Relaxed surfaces of SnTi2O6 (Pnnm)

Miller indices refer to the conventional cell with roughly a = 13.9 Å, b = 4.6 Å, c = 3.0 Å. A slab's termination, or an adsorbate's site, needn't be the most stable one. Unless it was free, the lattice is the bulk crystal's, which may come from another functional.

A (100) slab (12 O, 2 Sn and 4 Ti atoms), relaxed in r2SCAN with the first 8 atoms held:
18
Lattice="3.033 0 0 0 4.6557 0 0 0 28.1836" pbc="T T F"
O 1.517 3.709 11.561
O 0 1.463 12.076
Ti 1.517 2.333 12.97
O 0 3.242 13.844
O 1.517 0.914 14.339
Ti 0 0.005 15.214
O 1.517 3.791 16.107
O 0 1.381 16.622
O 0 1.707 7.337
Ti 1.517 2.238 8.263
O 0 3.394 9.035
O 1.517 1.047 9.685
Sn 0 4.649 10.598
Sn 1.517 2.321 17.586
O 0 3.375 18.499
O 1.517 1.066 19.149
Ti 0 4.566 19.92
O 1.517 4.035 20.847

A (310) slab (48 O, 8 Sn and 16 Ti atoms), relaxed in r2SCAN with the first 30 atoms held:
72
Lattice="3.033 0 0 0 19.7607 0 0 0 27.2831" pbc="T T F"
Ti 1.517 0.03 11.961
O 1.517 2.001 11.996
Ti 0 3.262 12.022
O 1.517 4.509 12.005
Sn 1.517 6.59 11.995
O 1.517 8.67 11.984
Ti 0 9.917 11.968
O 1.517 11.178 11.993
Ti 1.517 13.15 12.029
O 1.517 15.119 12.006
Sn 0 16.47 11.995
O 1.517 17.821 11.983
O 0 0.012 13.208
O 0 6.577 13.346
O 0 13.174 13.29
O 0 9.893 13.937
O 0 3.296 13.993
O 0 16.458 14.075
Sn 0 0 15.288
O 1.517 1.351 15.277
Ti 1.517 3.32 15.254
O 1.517 5.292 15.29
Ti 0 6.553 15.315
O 1.517 7.8 15.299
Sn 1.517 9.88 15.288
O 1.517 11.961 15.278
Ti 0 13.208 15.261
O 1.517 14.469 15.287
Ti 1.517 16.44 15.322
O 1.517 18.409 15.3
O 0 3.303 7.341
O 0 16.516 7.479
O 0 9.866 7.56
O 1.517 14.46 8.431
O 1.517 11.895 8.498
Ti 1.517 16.511 8.524
O 1.517 1.149 8.594
Sn 1.517 3.285 8.568
O 1.517 5.452 8.551
O 1.517 7.847 8.564
Ti 1.517 9.864 8.596
O 1.517 18.529 8.559
Ti 0 6.63 8.788
Sn 0 13.19 8.773
Ti 0 19.719 8.845
O 0 16.46 9.951
O 0 3.283 10.07
O 0 9.913 10.06
O 0 6.589 10.616
O 0 0.001 10.677
O 0 13.176 10.769
O 0 3.294 16.514
O 0 16.469 16.606
O 0 9.881 16.667
O 0 6.557 17.223
O 0 13.187 17.213
O 0 0.01 17.332
Ti 0 16.512 18.438
Sn 0 3.28 18.51
Ti 0 9.839 18.495
Ti 1.517 6.606 18.687
O 1.517 8.623 18.719
O 1.517 11.018 18.732
Sn 1.517 13.185 18.715
O 1.517 15.321 18.69
O 1.517 17.701 18.724
O 1.517 4.575 18.785
Ti 1.517 19.72 18.759
O 1.517 2.01 18.852
O 0 6.604 19.724
O 0 19.715 19.804
O 0 13.167 19.942

A (210) slab (36 O, 6 Sn and 12 Ti atoms), relaxed in r2SCAN with the first 21 atoms held:
54
Lattice="3.033 0 0 0 16.796 0 0 0 27.5467" pbc="T T F"
O 1.517 6.569 11.522
Ti 0 7.794 11.751
O 1.517 9.026 12.023
O 0 0.905 12.438
O 0 4.249 12.447
Ti 1.517 10.952 12.444
O 1.517 12.887 12.808
Sn 0 14.215 13.062
O 1.517 15.542 13.315
Ti 1.517 0.681 13.68
O 0 7.385 13.677
O 0 10.729 13.686
O 1.517 2.608 14.101
Ti 0 3.839 14.373
O 1.517 5.065 14.602
O 0 0.42 14.899
Sn 1.517 7.107 14.999
O 0 13.795 15.1
O 1.517 9.15 15.397
Ti 0 10.375 15.625
O 1.517 11.607 15.898
O 1.517 4.149 7.425
O 0 8.627 7.437
Ti 0 5.098 7.948
O 1.517 6.456 8.065
Ti 1.517 8.33 8.426
O 1.517 10.438 8.727
O 0 15.208 8.662
O 1.517 12.971 9.211
Sn 0 11.615 9.26
Ti 1.517 14.917 9.67
O 0 4.746 9.787
O 0 8.174 9.922
O 1.517 0.204 10.113
Ti 0 1.244 10.628
O 1.517 2.539 10.644
Sn 1.517 4.574 11.144
O 0 14.669 11.061
O 0 11.228 11.218
O 0 3.502 16.262
O 0 6.856 16.398
Ti 1.517 13.458 16.447
Sn 0 0 16.866
O 1.517 15.511 16.971
O 1.517 1.256 17.363
O 0 13.263 17.507
O 0 9.929 17.561
Ti 1.517 3.233 17.684
O 1.517 5.275 18.16
Ti 0 6.465 18.171
O 0 3.072 18.712
O 1.517 7.618 18.745
Sn 1.517 9.712 18.963
O 0 9.935 20.189
